Relaxed structures from a DFT study of Mn on Ga's site at the Ga core of the 30° Shockley partial in GaAs (F-43m)

They can include metastable forms and reference structures, such as a clean host or a free molecule. Learned potentials proposed many of the starting structures, and made any amorphous part.

The defect in the dipole's cell (As288Ga287Mn, charge -1, net moment 5 μB), relaxed in r2SCAN:
576
Lattice="21.4436 -19.6645 0.9696 20.3312 19.6645 -0.8532 0 0 16.0337" pbc="T T T"
As 12.496 9.414 -0.367
Ga 28.723 10.224 -0.283
As 17.198 6.132 -0.185
As 24.154 6.119 -0.152
Ga 19.519 6.942 -0.152
Ga 26.46 6.933 -0.204
As 19.489 9.394 -0.164
As 26.427 9.386 -0.207
Ga 14.831 10.23 -0.234
Ga 21.805 10.207 -0.156
As 14.849 12.684 -0.21
Ga 17.264 3.683 -0.12
Ga 24.223 3.666 -0.099
As 21.805 12.662 -0.12
Ga 17.179 13.495 -0.13
Ga 24.113 13.477 -0.148
As 24.138 15.932 -0.072
Ga 22.029 0.396 0.042
As 17.242 15.949 -0.041
Ga 19.569 16.773 -0.017
As 12.97 -0.454 0.141
Ga 15.216 0.416 0.051
Ga 26.857 -2.865 0.227
As 31.581 -3.601 0.321
Ga 12.987 -2.915 0.288
Ga 10.729 -6.303 0.472
Ga 31.591 -6.051 0.466
As 10.758 -3.894 0.478
As 8.392 -7.006 0.599
Ga 6.099 -2.9 0.723
Mn 33.938 -2.8 0.858
As 6.139 -0.425 0.862
Ga 3.899 0.443 0.97
As 41.219 -0.426 1.105
Ga 38.922 0.4 1.169
As 4.218 2.886 1.206
Ga 6.579 3.69 1.267
As 34.196 -0.351 1.359
As 6.637 6.147 1.367
Ga 34.492 3.749 1.514
As 34.526 6.194 1.543
Ga 8.983 6.939 1.553
Ga 11.332 10.281 1.605
As 11.428 2.812 1.681
As 32.185 3.02 1.686
As 13.691 6.134 1.717
Ga 29.91 6.995 1.676
As 29.891 9.436 1.697
As 9.583 -0.619 1.766
Ga 13.744 3.679 1.795
Ga 27.687 3.673 1.849
As 27.624 6.131 1.791
Ga 16.02 6.949 1.803
As 16.002 9.402 1.782
As 22.963 9.388 1.843
Ga 18.326 10.217 1.838
Ga 25.272 10.201 1.806
As 25.263 12.653 1.837
As 18.436 2.856 1.908
As 25.387 2.852 1.908
Ga 20.75 3.67 1.918
As 20.683 6.122 1.86
Ga 22.996 6.934 1.853
As 18.339 12.671 1.874
Ga 20.657 13.488 1.895
As 23.222 -0.422 2.044
As 30.074 -0.406 1.95
Ga 25.527 0.397 2.004
As 20.709 15.944 1.979
Ga 23.023 16.774 1.96
As 16.279 -0.414 2.112
Ga 11.766 0.399 2.075
Ga 18.578 0.408 2.067
As 18.725 -16.793 2.216
Ga 21.034 -15.961 2.181
As 21.041 -3.686 2.187
Ga 16.409 -2.867 2.215
Ga 23.354 -2.873 2.187
As 21.103 -13.504 2.254
Ga 16.496 -12.666 2.317
Ga 23.422 -12.686 2.262
As 16.501 -10.215 2.338
As 23.447 -10.229 2.288
Ga 18.809 -9.404 2.292
Ga 25.771 -9.414 2.328
As 18.788 -6.951 2.273
As 25.764 -6.958 2.301
Ga 21.1 -6.138 2.255
As 14.116 -3.702 2.307
As 28.041 -3.677 2.278
Ga 30.374 -2.837 2.268
Ga 14.155 -6.156 2.353
Ga 28.092 -6.133 2.365
Ga 9.556 -3.007 2.409
Ga 32.206 0.677 2.368
As 30.453 -10.252 2.476
Ga 11.875 -9.439 2.47
As 11.861 -6.996 2.498
As 32.8 -6.911 2.509
Ga 7.233 -6.2 2.617
As 7.252 -3.755 2.672
Ga 7.493 0.417 2.748
Ga 35.15 -6.107 2.763
As 35.225 -3.669 2.843
Ga 37.548 -2.903 2.968
As 2.832 -0.425 2.979
Ga 0.545 0.417 3.04
As 37.79 -0.438 3.165
Ga 35.517 0.407 3.268
As 7.796 2.83 3.26
As 35.625 2.887 3.482
Ga 10.17 3.592 3.606
As 10.165 6.076 3.59
Ga 33.379 6.993 3.567
As 12.496 9.413 3.639
Ga 31.084 3.856 3.701
As 31.048 6.271 3.689
Ga 12.494 6.941 3.693
Ga 28.737 10.224 3.722
As 14.928 2.856 3.842
As 28.845 2.858 3.842
As 17.192 6.124 3.823
Ga 26.468 6.945 3.801
As 19.492 9.393 3.843
As 26.433 9.397 3.799
Ga 14.832 10.222 3.777
As 14.852 12.676 3.803
As 21.921 2.851 3.931
Ga 17.256 3.672 3.891
Ga 24.225 3.667 3.906
As 24.162 6.122 3.854
Ga 19.515 6.939 3.857
Ga 21.809 10.21 3.852
As 21.818 12.666 3.886
Ga 17.181 13.489 3.886
Ga 24.13 13.487 3.859
As 24.182 15.947 3.932
Ga 22.065 0.401 4.039
Ga 28.929 0.372 3.967
As 17.259 15.943 3.991
Ga 19.574 16.773 4.007
As 19.769 -0.418 4.061
As 26.635 -0.423 4.051
Ga 15.058 0.412 4.085
As 22.182 -16.784 4.177
Ga 17.583 -15.953 4.24
Ga 24.509 -15.952 4.186
As 17.576 -3.689 4.216
As 24.526 -3.692 4.216
Ga 19.879 -2.87 4.182
Ga 26.845 -2.869 4.245
As 12.733 -0.433 4.198
As 17.642 -13.495 4.304
As 24.583 -13.497 4.269
Ga 19.95 -12.679 4.267
Ga 26.915 -12.681 4.33
As 19.965 -10.223 4.293
As 26.952 -10.221 4.346
Ga 22.281 -9.409 4.289
As 15.326 -6.961 4.342
As 22.264 -6.955 4.268
Ga 17.63 -6.141 4.279
Ga 24.586 -6.145 4.289
Ga 12.94 -2.882 4.3
As 13.048 -10.236 4.443
Ga 15.348 -9.41 4.354
As 29.304 -6.927 4.396
As 31.678 -3.574 4.367
Ga 29.288 -9.399 4.451
Ga 10.67 -6.14 4.489
Ga 31.64 -6.052 4.478
As 10.637 -3.66 4.502
As 8.384 -6.992 4.606
Ga 6.169 -2.901 4.724
Ga 34.084 -2.855 4.839
As 6.416 -0.436 4.819
Ga 4.088 0.417 4.941
Ga 32.262 0.655 4.853
As 41.157 -0.425 5.138
Ga 38.867 0.413 5.208
As 4.248 2.875 5.204
As 34.383 -0.429 5.285
Ga 6.595 3.68 5.26
As 6.647 6.141 5.363
Ga 34.511 3.765 5.5
As 32.23 2.98 5.646
As 34.532 6.204 5.555
Ga 8.988 6.937 5.554
Ga 11.333 10.266 5.616
As 11.386 2.788 5.712
As 13.678 6.116 5.729
Ga 29.902 7.009 5.718
As 29.888 9.446 5.72
Ga 13.724 3.654 5.812
Ga 27.676 3.678 5.828
As 27.619 6.137 5.801
Ga 16.013 6.934 5.812
As 16.002 9.389 5.789
Ga 18.328 10.206 5.846
Ga 25.271 10.196 5.815
As 30.248 -0.351 5.943
As 18.441 2.855 5.912
As 25.378 2.853 5.918
Ga 20.753 3.669 5.924
As 20.685 6.121 5.866
Ga 22.997 6.932 5.857
As 22.963 9.385 5.851
As 25.259 12.646 5.851
As 18.348 12.661 5.881
Ga 20.665 13.485 5.9
Ga 18.596 0.407 6.037
Ga 25.49 0.398 6.041
As 20.729 15.941 5.984
Ga 23.039 16.78 5.958
As 16.303 -0.42 6.058
As 23.196 -0.424 6.071
As 18.718 -16.786 6.23
Ga 21.03 -15.956 6.193
As 21.037 -3.687 6.202
Ga 16.409 -2.872 6.208
Ga 23.35 -2.874 6.2
As 21.101 -13.499 6.264
Ga 16.503 -12.664 6.324
Ga 23.42 -12.675 6.272
As 23.451 -10.22 6.296
Ga 18.81 -9.403 6.304
Ga 25.778 -9.404 6.338
As 18.786 -6.951 6.288
As 25.778 -6.946 6.308
Ga 14.159 -6.16 6.348
Ga 21.098 -6.139 6.267
As 14.117 -3.707 6.285
As 28.082 -3.657 6.275
Ga 30.418 -2.787 6.29
Ga 11.625 0.388 6.272
As 16.502 -10.214 6.352
Ga 11.875 -9.442 6.446
As 11.863 -7 6.439
Ga 28.11 -6.118 6.372
As 30.454 -10.253 6.483
As 32.794 -6.926 6.532
Ga 7.228 -6.213 6.636
Ga 9.523 -3.005 6.627
As 7.227 -3.772 6.717
Ga 35.139 -6.143 6.77
As 35.181 -3.686 6.887
As 2.873 -0.416 6.919
Ga 7.35 0.437 6.949
Ga 37.531 -2.88 6.964
Ga 0.581 0.42 6.999
As 37.706 -0.417 7.21
As 9.516 -0.612 7.257
Ga 35.404 0.439 7.342
As 7.758 2.856 7.288
As 35.599 2.901 7.491
Ga 10.148 3.609 7.629
As 10.156 6.086 7.602
Ga 33.369 6.998 7.577
As 12.497 9.41 7.649
Ga 31.09 3.727 7.682
As 31.068 6.182 7.685
Ga 12.491 6.939 7.703
Ga 28.722 10.226 7.736
As 14.95 2.853 7.849
As 28.817 2.881 7.84
As 17.201 6.126 7.83
Ga 26.459 6.934 7.813
As 26.427 9.387 7.81
Ga 14.834 10.215 7.78
As 14.859 12.673 7.806
Ga 29.008 0.433 7.909
As 21.915 2.849 7.943
Ga 17.265 3.678 7.896
Ga 24.221 3.667 7.917
As 24.153 6.12 7.865
Ga 19.52 6.939 7.865
As 19.494 9.39 7.853
Ga 21.809 10.205 7.86
As 21.81 12.659 7.897
Ga 17.19 13.487 7.886
Ga 24.117 13.476 7.869
As 24.145 15.931 7.946
As 26.703 -0.412 8.029
As 17.256 15.943 7.977
Ga 19.584 16.775 8.003
As 19.724 -0.417 8.078
Ga 15.216 0.415 8.068
Ga 22.028 0.397 8.057
As 22.193 -16.783 8.178
Ga 24.52 -15.954 8.185
As 17.557 -3.685 8.226
As 24.543 -3.684 8.218
Ga 19.861 -2.868 8.19
Ga 26.868 -2.861 8.242
As 12.97 -0.455 8.158
Ga 17.577 -15.961 8.255
As 17.637 -13.501 8.316
As 24.587 -13.499 8.269
Ga 19.947 -12.683 8.278
Ga 26.921 -12.692 8.332
As 19.967 -10.226 8.302
Ga 22.283 -9.409 8.298
As 22.271 -6.954 8.275
Ga 17.616 -6.139 8.289
Ga 24.593 -6.139 8.295
Ga 12.987 -2.915 8.305
As 26.953 -10.229 8.353
Ga 15.335 -9.41 8.364
As 15.31 -6.958 8.354
As 29.297 -6.933 8.409
As 31.645 -3.583 8.397
As 13.025 -10.216 8.453
Ga 29.287 -9.406 8.46
Ga 10.728 -6.303 8.49
Ga 31.631 -6.064 8.5
As 10.757 -3.893 8.495
As 8.391 -7.005 8.617
Ga 6.104 -2.899 8.74
Ga 34.005 -2.812 8.877
As 6.141 -0.425 8.88
Ga 3.901 0.443 8.988
As 41.222 -0.424 9.122
Ga 38.928 0.406 9.187
As 4.219 2.886 9.224
As 34.168 -0.37 9.312
Ga 6.58 3.689 9.284
As 6.636 6.146 9.384
Ga 34.49 3.741 9.533
As 34.524 6.187 9.56
Ga 8.982 6.934 9.57
Ga 11.332 10.259 9.627
As 11.428 2.811 9.698
As 32.19 2.99 9.699
As 13.691 6.131 9.734
Ga 29.909 6.994 9.695
As 29.89 9.435 9.716
As 9.583 -0.619 9.783
Ga 13.744 3.677 9.811
As 27.622 6.132 9.809
Ga 16.023 6.94 9.817
As 16.007 9.392 9.794
Ga 25.272 10.2 9.823
As 18.435 2.855 9.926
As 25.384 2.853 9.925
Ga 20.749 3.669 9.935
Ga 27.683 3.674 9.866
As 20.682 6.121 9.878
Ga 22.995 6.934 9.87
As 22.963 9.387 9.861
Ga 18.33 10.211 9.854
As 18.345 12.666 9.891
As 25.264 12.652 9.855
Ga 20.662 13.485 9.911
As 30.045 -0.413 9.97
Ga 25.521 0.399 10.021
As 20.717 15.941 9.996
Ga 23.028 16.773 9.977
As 16.278 -0.414 10.129
As 23.218 -0.422 10.059
Ga 11.766 0.398 10.092
Ga 18.578 0.407 10.084
As 18.728 -16.792 10.234
Ga 21.038 -15.96 10.198
As 21.036 -3.687 10.2
Ga 16.407 -2.867 10.232
Ga 23.348 -2.874 10.197
As 21.104 -13.504 10.271
Ga 16.495 -12.672 10.335
Ga 23.423 -12.685 10.279
As 23.448 -10.229 10.304
Ga 18.807 -9.407 10.308
Ga 25.773 -9.414 10.345
As 18.785 -6.954 10.289
As 25.767 -6.958 10.316
Ga 21.097 -6.14 10.27
As 14.115 -3.702 10.324
As 28.052 -3.679 10.29
Ga 30.382 -2.829 10.333
As 16.499 -10.221 10.355
Ga 14.154 -6.157 10.371
Ga 28.095 -6.135 10.387
Ga 9.557 -3.007 10.427
Ga 32.173 0.646 10.405
As 30.45 -10.256 10.495
Ga 11.874 -9.438 10.489
As 11.86 -6.995 10.516
As 32.795 -6.933 10.543
Ga 7.233 -6.199 10.635
As 7.253 -3.754 10.691
Ga 35.141 -6.151 10.769
Ga 7.494 0.416 10.765
As 35.188 -3.695 10.852
Ga 37.545 -2.897 10.961
As 2.831 -0.425 10.996
Ga 0.542 0.417 11.061
As 37.787 -0.441 11.175
Ga 35.499 0.353 11.292
As 7.795 2.829 11.277
As 35.613 2.85 11.489
Ga 10.169 3.59 11.623
As 10.164 6.073 11.607
Ga 33.377 6.988 11.583
Ga 31.086 3.837 11.716
As 31.049 6.256 11.702
Ga 12.493 6.934 11.712
As 12.495 9.405 11.66
Ga 28.736 10.225 11.739
As 17.192 6.124 11.842
Ga 26.467 6.945 11.819
As 26.433 9.398 11.817
Ga 14.833 10.209 11.783
As 14.856 12.66 11.806
As 14.928 2.856 11.86
As 21.92 2.851 11.949
As 28.841 2.855 11.858
Ga 17.256 3.672 11.91
Ga 24.224 3.667 11.925
As 24.161 6.122 11.872
Ga 19.514 6.938 11.875
As 19.492 9.392 11.862
Ga 21.808 10.209 11.869
As 21.818 12.666 11.904
Ga 17.18 13.487 11.896
Ga 24.13 13.487 11.877
Ga 28.915 0.371 11.996
As 17.242 15.941 11.994
As 24.183 15.946 11.951
Ga 19.562 16.77 12.012
As 19.768 -0.419 12.078
As 26.624 -0.426 12.066
Ga 15.058 0.412 12.102
Ga 22.064 0.4 12.056
As 22.181 -16.785 12.196
Ga 24.509 -15.953 12.204
As 17.575 -3.69 12.232
As 24.514 -3.697 12.223
Ga 19.878 -2.871 12.198
Ga 26.829 -2.874 12.25
As 12.733 -0.433 12.215
Ga 17.573 -15.971 12.258
As 17.635 -13.509 12.321
As 24.581 -13.499 12.286
Ga 19.944 -12.687 12.284
Ga 26.914 -12.684 12.347
As 19.961 -10.23 12.31
Ga 22.277 -9.414 12.304
As 22.259 -6.96 12.283
Ga 17.629 -6.142 12.296
Ga 24.58 -6.149 12.304
Ga 12.94 -2.882 12.317
As 26.949 -10.224 12.364
Ga 15.346 -9.413 12.371
As 15.325 -6.963 12.359
As 29.298 -6.934 12.417
As 31.657 -3.584 12.409
As 13.047 -10.24 12.458
Ga 29.284 -9.405 12.472
Ga 10.67 -6.139 12.507
Ga 31.633 -6.064 12.512
As 10.637 -3.659 12.52
As 8.383 -6.991 12.624
Ga 6.169 -2.9 12.742
As 6.415 -0.436 12.837
Ga 34.061 -2.872 12.885
Ga 32.258 0.626 12.89
Ga 4.087 0.416 12.959
As 41.146 -0.428 13.153
Ga 38.85 0.404 13.241
As 4.246 2.873 13.222
As 34.381 -0.447 13.326
Ga 6.594 3.678 13.277
As 6.645 6.138 13.38
Ga 34.508 3.749 13.513
As 34.53 6.192 13.567
Ga 8.986 6.933 13.571
Ga 11.328 10.266 13.634
As 11.386 2.788 13.73
As 32.227 2.961 13.664
As 13.678 6.116 13.748
Ga 29.903 7.006 13.73
As 29.888 9.443 13.734
Ga 13.724 3.654 13.83
Ga 27.675 3.677 13.846
As 27.618 6.136 13.817
Ga 16.011 6.939 13.829
As 15.998 9.395 13.807
Ga 25.27 10.196 13.833
As 18.441 2.856 13.931
As 25.378 2.851 13.935
Ga 20.753 3.669 13.942
As 20.684 6.121 13.885
Ga 22.997 6.933 13.875
As 22.961 9.385 13.869
Ga 18.324 10.211 13.862
As 25.257 12.646 13.869
As 18.341 12.665 13.898
Ga 20.659 13.486 13.915
As 30.232 -0.375 13.958
As 20.717 15.942 13.995
Ga 23.03 16.779 13.972
As 16.303 -0.42 14.075
As 23.195 -0.425 14.089
Ga 18.596 0.407 14.055
Ga 25.489 0.396 14.062
As 18.712 -16.793 14.248
Ga 21.025 -15.961 14.21
As 21.036 -3.689 14.218
Ga 16.41 -2.872 14.225
Ga 23.348 -2.876 14.214
As 21.097 -13.504 14.281
Ga 16.5 -12.669 14.341
Ga 23.415 -12.681 14.289
As 23.444 -10.225 14.312
Ga 18.808 -9.406 14.32
As 18.784 -6.953 14.304
As 25.765 -6.955 14.323
Ga 21.096 -6.141 14.283
As 14.118 -3.707 14.302
As 28.034 -3.671 14.276
Ga 30.356 -2.822 14.323
Ga 11.625 0.388 14.289
As 16.5 -10.218 14.368
Ga 25.77 -9.412 14.355
Ga 14.16 -6.16 14.364
Ga 28.093 -6.129 14.39
As 30.45 -10.259 14.501
Ga 11.875 -9.443 14.462
As 11.864 -7.001 14.456
As 32.793 -6.932 14.554
Ga 9.523 -3.005 14.645
Ga 7.227 -6.212 14.654
As 7.226 -3.772 14.735
Ga 35.146 -6.144 14.763
As 35.168 -3.722 14.889
As 2.868 -0.417 14.935
Ga 37.493 -2.901 14.968
Ga 0.574 0.416 15.015
Ga 7.349 0.437 14.966
As 37.686 -0.43 15.232
As 9.516 -0.612 15.274
As 7.757 2.856 15.305
Ga 35.386 0.443 15.412
As 35.601 2.908 15.506
Ga 10.147 3.61 15.646
As 10.155 6.087 15.619
Ga 33.372 6.995 15.591
Ga 31.088 3.73 15.697
As 31.069 6.184 15.697
Ga 12.49 6.944 15.721
Ga 29.016 0.43 15.933
As 14.95 2.854 15.867
As 28.818 2.878 15.856
As 26.707 -0.414 16.047
As 21.916 2.849 15.96
As 19.726 -0.417 16.096
As 22.188 -16.787 16.194
Ga 24.515 -15.958 16.202
As 17.56 -3.685 16.244
As 24.535 -3.686 16.236
Ga 19.865 -2.868 16.208
Ga 17.575 -15.957 16.273
As 17.638 -13.498 16.333
As 24.582 -13.504 16.285
Ga 19.946 -12.681 16.295
Ga 26.915 -12.699 16.349
As 19.967 -10.225 16.319
Ga 22.282 -9.409 16.315
As 22.269 -6.955 16.293
Ga 17.617 -6.139 16.306
Ga 24.59 -6.141 16.313
As 26.942 -10.239 16.369
Ga 15.336 -9.41 16.38
As 15.311 -6.958 16.37
As 29.277 -6.955 16.422
As 13.027 -10.218 16.467
Ga 29.273 -9.418 16.477
